Relaxed structures: P-3m1 CaMg2N2(0001) on P63mc AlN(0001)A

3 cells of CaMg2N2(0001) on 4 of AlN(0001)A, with [01-10] along [11-20]; the film is strained by +1.7% and +1.7% in the plane and −1.0% along its normal. The learned potential PET-MAD placed the film on the substrate, for up to three pairs of terminations. DFT then relaxed up to 6 Å on each side of the interface, with the rest of the substrate held and the rest of the film rigid, and the same atoms of each slab alone.

The interface (36 Al, 9 Ca, 18 Mg and 54 N atoms), relaxed in r2SCAN+rVV10:
117
Lattice="6.2031 0 0 -3.1016 5.3721 0 0 0 53.76" pbc="T T F"
Al 4.652 2.683 7.319
N 4.652 1.018 8.16
N -0.111 3.517 8.164
N 3.21 3.516 8.163
N 1.548 0.893 8.405
Al 1.549 4.474 8.562
Al 0.085 1.739 8.921
Al 3.015 1.738 8.92
Al -1.552 4.575 8.92
N 1.549 4.475 10.578
N -0.009 1.795 10.784
N 3.11 1.794 10.784
N -1.552 4.465 10.784
Al 1.55 0.893 11.338
Al 4.651 0.88 11.321
Al 0.01 3.589 11.32
Al 3.088 3.586 11.318
N 1.551 0.895 13.214
N 4.652 0.895 13.214
N 0 3.581 13.214
N 3.102 3.581 13.214
Al 0 1.791 13.803
Al 3.102 1.791 13.803
Al -1.551 4.477 13.803
Al 1.551 4.477 13.803
N 0 1.791 15.7
N 3.102 1.791 15.7
N -1.551 4.477 15.7
N 1.551 4.477 15.7
Al 1.551 0.895 16.289
Al 4.652 0.895 16.289
Al 0 3.581 16.289
Al 3.102 3.581 16.289
N 1.551 0.895 18.186
N 4.652 0.895 18.186
N 0 3.581 18.186
N 3.102 3.581 18.186
Al 0 1.791 18.775
Al 3.102 1.791 18.775
Al -1.551 4.477 18.775
Al 1.551 4.477 18.775
N 0 1.791 20.672
N 3.102 1.791 20.672
N -1.551 4.477 20.672
N 1.551 4.477 20.672
Al 1.551 0.895 21.261
Al 4.652 0.895 21.261
Al 0 3.581 21.261
Al 3.102 3.581 21.261
N 1.551 0.895 23.158
N 4.652 0.895 23.158
N 0 3.581 23.158
N 3.102 3.581 23.158
Al -1.548 4.473 23.735
Al 1.542 4.483 23.74
Al 0.002 1.797 23.751
Al 3.107 1.78 23.781
N 0.031 1.813 25.636
N -1.57 4.459 25.605
N 1.527 4.51 25.605
N 3.111 1.755 25.75
Al 1.506 0.835 26.211
Al 3.052 3.631 26.188
Al 4.756 0.876 26.291
Al -0.001 3.62 26.294
N 2.959 3.566 28.017
Al 3.118 1.79 28.071
N -0.085 3.669 28.128
N 1.562 0.819 28.157
N 4.77 1.073 28.194
Al 0.176 1.962 28.741
Al -1.732 4.309 28.699
Mg 1.477 4.594 29.197
Mg 1.822 0.681 30.43
Mg 4.578 2.2 30.454
N -2.123 4.194 30.597
N 0.419 2.097 30.657
N 3.7 0.547 31.109
Ca -0.216 3.997 32.217
Ca 5.807 0.302 32.252
Ca 2.72 2.229 32.604
N 1.694 0.477 34.006
N 4.768 2.245 34.001
N 1.718 3.996 33.978
Mg 3.781 0.41 34.514
Mg 0.603 2.22 34.539
Mg 3.814 4.062 34.539
Mg 1.696 0.444 36.216
Mg 4.798 2.235 36.216
Mg 1.696 4.025 36.216
N 3.764 0.444 36.766
N 0.662 2.235 36.766
N 3.764 4.026 36.766
Ca 5.831 0.444 38.371
Ca 2.73 2.234 38.371
Ca -0.372 4.025 38.371
N 1.697 0.444 39.974
N 4.798 2.235 39.974
N 1.697 4.025 39.974
Mg 3.764 0.444 40.524
Mg 0.663 2.234 40.524
Mg 3.764 4.025 40.524
Mg 1.696 0.444 42.194
Mg 4.797 2.234 42.194
Mg 1.696 4.025 42.194
N 3.763 0.443 42.734
N 0.662 2.234 42.734
N 3.763 4.024 42.734
Ca 5.835 0.446 44.343
Ca 2.734 2.236 44.343
Ca -0.368 4.027 44.343
N 1.696 0.441 45.933
N 4.798 2.231 45.933
N 1.696 4.022 45.933
Mg 3.762 0.441 46.511
Mg 0.661 2.231 46.511
Mg 3.762 4.022 46.511

The strained slab of P-3m1 CaMg2N2(0001) alone (9 Ca, 18 Mg and 18 N atoms), relaxed in r2SCAN+rVV10:
45
Lattice="6.2031 0 0 -3.1016 5.3721 0 0 0 30.24" pbc="T T F"
Mg 1.701 0.448 6.973
Mg 4.802 2.239 6.973
Mg 1.701 4.029 6.973
N 3.769 0.448 7.563
N 0.667 2.239 7.563
N 3.769 4.029 7.563
Ca 5.837 0.447 9.137
Ca 2.735 2.238 9.139
Ca -0.366 4.029 9.138
N 1.7 0.448 10.739
N 4.802 2.239 10.739
N 1.7 4.029 10.738
Mg 3.768 0.448 11.292
Mg 0.666 2.239 11.292
Mg 3.768 4.029 11.291
Mg 1.7 0.448 12.967
Mg 4.802 2.239 12.967
Mg 1.7 4.029 12.967
N 3.768 0.448 13.517
N 0.666 2.239 13.517
N 3.768 4.029 13.517
Ca 5.835 0.448 15.122
Ca 2.734 2.238 15.122
Ca -0.368 4.029 15.122
N 1.701 0.448 16.725
N 4.802 2.239 16.725
N 1.701 4.029 16.725
Mg 3.768 0.448 17.275
Mg 0.667 2.238 17.275
Mg 3.768 4.029 17.275
Mg 1.7 0.448 18.945
Mg 4.802 2.238 18.945
Mg 1.7 4.029 18.945
N 3.768 0.447 19.485
N 0.666 2.238 19.485
N 3.768 4.029 19.485
Ca 5.839 0.449 21.095
Ca 2.738 2.24 21.095
Ca -0.364 4.031 21.095
N 1.7 0.445 22.684
N 4.802 2.235 22.684
N 1.7 4.026 22.684
Mg 3.766 0.445 23.262
Mg 0.665 2.235 23.262
Mg 3.766 4.026 23.262
